Relaxed surfaces of Cu2LiVO4 (Pmn21)

Miller indices refer to the conventional cell with roughly a = 6.3 Å, b = 5.4 Å, c = 5.4 Å. A slab's termination, or an adsorbate's site, needn't be the most stable one. Unless it was free, the lattice is the bulk crystal's, which may come from another functional.

A (010) slab (8 Cu, 4 Li, 16 O and 4 V atoms), relaxed in r2SCAN:
32
Lattice="5.203 0 0 0 6.1974 0 0 0 23.8149" pbc="T T F"
O 0.679 1.407 7.367
O 0.679 4.79 7.367
Cu 2.493 1.666 7.722
Cu 2.493 4.531 7.722
Li 0.171 3.099 8.074
V 0.113 0 8.177
O 3.57 0 8.241
O 3.52 3.099 8.519
O 0.715 0 9.832
O 1.095 3.099 10.006
Li 2.694 0 10.109
V 2.822 3.099 10.16
Cu 0.051 1.635 10.878
Cu 0.051 4.562 10.878
O 3.291 1.641 11.009
O 3.291 4.556 11.009
O 0.689 1.458 12.806
O 0.689 4.74 12.806
Cu 2.653 1.463 12.937
Cu 2.653 4.734 12.937
V 0.221 0 13.655
Li 0.093 3.099 13.706
O 3.696 0 13.809
O 3.317 3.099 13.982
O 0.918 0 15.296
O 0.969 3.099 15.574
V 2.715 3.099 15.638
Li 2.773 0 15.741
Cu 5.094 1.432 16.093
Cu 5.094 4.765 16.093
O 3.281 1.692 16.448
O 3.281 4.506 16.448

A (120) slab (20 Cu, 10 Li, 40 O and 10 V atoms), relaxed in r2SCAN with the first 32 atoms held:
80
Lattice="5.203 0 0 0 13.5703 0 0 0 28.1301" pbc="T T F"
O 0.959 9.985 11.741
V 2.696 10.008 11.792
O 3.278 11.657 11.936
Cu 0.078 11.869 11.948
Cu 2.679 1.86 12.326
O 0.676 1.727 12.493
Li 0.115 3.595 12.627
O 3.343 3.688 12.836
O 0.742 7.052 12.771
Li 2.717 7.145 12.98
O 3.278 9.013 13.114
Cu 0.078 8.88 13.281
Cu 2.679 12.441 13.659
O 0.676 12.654 13.671
V 0.094 0.732 13.815
O 3.561 0.755 13.866
O 0.959 4.325 14.264
V 2.696 4.348 14.315
O 3.278 5.996 14.459
Cu 0.078 6.209 14.472
Cu 2.679 9.77 14.849
O 0.676 9.637 15.016
Li 0.115 11.505 15.15
O 0.742 1.391 15.294
O 3.343 11.598 15.359
Li 2.717 1.484 15.503
O 3.278 3.353 15.638
Cu 0.078 3.22 15.804
Cu 2.679 6.781 16.182
O 0.676 6.993 16.194
V 0.094 8.642 16.338
O 3.561 8.665 16.389
Li 0.316 1.236 7.438
O 0.822 12.952 7.378
Cu 2.61 13.418 7.627
O 3.723 1.374 7.788
O 0.694 10.367 8.627
O 1.318 2.245 8.673
V 0.23 12.025 8.709
O 3.692 12.082 8.785
Cu 2.526 10.576 8.914
V 3.002 2.163 9.145
O 3.806 3.658 9.494
Cu 0.599 3.449 9.855
O 0.624 7.361 9.96
Li 0.063 9.205 9.999
O 0.802 12.734 10.225
Cu 2.477 7.514 10.259
O 3.319 9.325 10.291
Li 2.747 12.855 10.471
O 3.27 1.12 10.551
Cu 0.016 0.821 10.889
Cu 2.699 4.431 10.876
O 0.755 4.757 11.212
V 0.116 6.392 11.281
O 3.579 6.346 11.351
O 0.978 12.304 16.779
V 2.718 12.258 16.849
O 3.357 0.322 16.918
Cu 2.618 4.259 17.241
Cu 0.098 0.648 17.254
O 0.669 3.96 17.579
Li 0.146 5.794 17.659
O 0.717 9.325 17.839
O 3.403 5.916 17.905
Cu 5.078 11.135 17.871
Li 2.665 9.445 18.131
O 3.226 11.289 18.17
Cu 3.2 1.631 18.275
O 1.205 1.421 18.637
V 0.4 2.916 18.985
Cu 5.128 8.074 19.216
O 1.091 6.568 19.345
V 2.832 6.625 19.421
O 3.92 2.835 19.457
O 3.296 8.282 19.503
O 1.122 3.706 20.342
Cu 0.008 5.232 20.503
Li 2.918 3.844 20.692
O 3.424 5.698 20.752

A (230) slab (28 Cu, 14 Li, 56 O and 14 V atoms), relaxed in r2SCAN with the first 48 atoms held:
112
Lattice="5.203 0 0 0 21.6277 0 0 0 27.354" pbc="T T F"
O 0.742 7.073 11.865
Cu 2.679 1.865 12.029
O 3.278 9.061 11.978
Li 0.115 3.624 12.126
Li 2.717 7.19 12.062
Cu 2.679 12.53 12.118
O 0.676 12.742 12.106
V 0.094 14.396 12.056
O 3.561 14.425 12.105
O 0.959 18.017 12.083
V 2.696 18.045 12.132
O 3.278 19.7 12.082
Cu 0.078 19.912 12.07
O 0.676 1.753 12.21
Cu 0.078 8.949 12.158
O 3.343 3.74 12.322
O 0.742 15.224 13.448
V 0.094 0.919 13.639
Cu 2.679 10.015 13.612
Li 2.717 15.34 13.645
O 3.278 17.211 13.561
O 3.561 0.947 13.688
O 0.959 4.539 13.666
V 2.696 4.568 13.715
O 3.278 6.222 13.665
Cu 0.078 6.434 13.653
Li 0.115 11.774 13.709
Cu 0.078 17.099 13.742
Cu 2.679 20.68 13.701
O 0.676 20.892 13.689
O 0.676 9.903 13.793
O 3.343 11.891 13.906
O 0.742 1.746 15.032
O 3.278 3.734 15.144
Li 2.717 1.863 15.228
V 0.094 9.069 15.222
O 0.959 12.689 15.249
O 3.278 14.372 15.248
Cu 0.078 14.585 15.236
Cu 2.679 18.165 15.196
Cu 0.078 3.621 15.325
Cu 2.679 7.202 15.284
O 0.676 7.415 15.272
O 3.561 9.097 15.271
V 2.696 12.718 15.298
Li 0.115 19.924 15.292
O 0.676 18.053 15.376
O 3.343 20.041 15.489
Li 0.341 0.676 7.255
O 0.84 20.452 7.403
O 3.749 0.85 7.582
Cu 2.626 20.952 7.59
O 1.347 1.828 8.353
V 3.028 1.794 8.839
V 0.243 19.685 8.831
Li 0.167 8.822 8.916
O 0.702 18.028 8.941
O 3.705 19.751 8.899
O 3.839 3.314 9.01
O 0.724 6.999 9.031
O 3.539 9.035 9.17
Cu 2.533 18.275 9.193
Cu 2.557 7.376 9.258
Cu 0.636 3.157 9.395
O 1.115 9.815 10.226
Cu 2.742 4.251 10.3
O 0.815 20.562 10.256
O 3.286 0.921 10.358
Li 0.066 17.035 10.442
V 0.142 6.23 10.456
O 3.609 6.197 10.502
V 2.855 9.914 10.487
Li 2.759 20.718 10.485
O 0.785 4.604 10.601
O 3.481 11.517 10.609
O 0.603 15.193 10.622
Cu 0.034 0.65 10.729
O 3.331 17.208 10.715
Cu 0.233 11.288 10.946
Cu 2.44 15.457 10.866
Cu 2.834 15.826 16.408
Cu 5.042 11.657 16.488
Cu 2.635 4.837 16.625
O 0.729 9.906 16.639
O 3.205 11.921 16.732
O 0.88 15.597 16.745
O 3.387 0.882 16.753
Li 0.158 6.396 16.869
Li 2.668 10.079 16.912
V 0.253 17.2 16.867
O 1.008 20.917 16.852
V 2.744 20.884 16.898
O 0.684 4.566 16.996
Cu 0.14 1.235 17.054
O 3.417 6.552 17.098
O 3.716 17.299 17.128
Cu 3.238 2.329 17.959
Cu 5.159 19.738 18.096
Cu 5.134 8.839 18.161
O 0.938 18.079 18.184
O 1.238 2.172 18.344
O 3.325 20.115 18.323
O 3.303 9.087 18.413
Li 2.768 18.292 18.438
V 0.427 3.692 18.515
O 1.104 7.363 18.455
V 2.844 7.429 18.523
O 3.948 3.659 19.001
O 1.148 4.637 19.772
Cu 0.024 6.163 19.764
O 3.441 6.662 19.951
Li 2.943 4.81 20.098
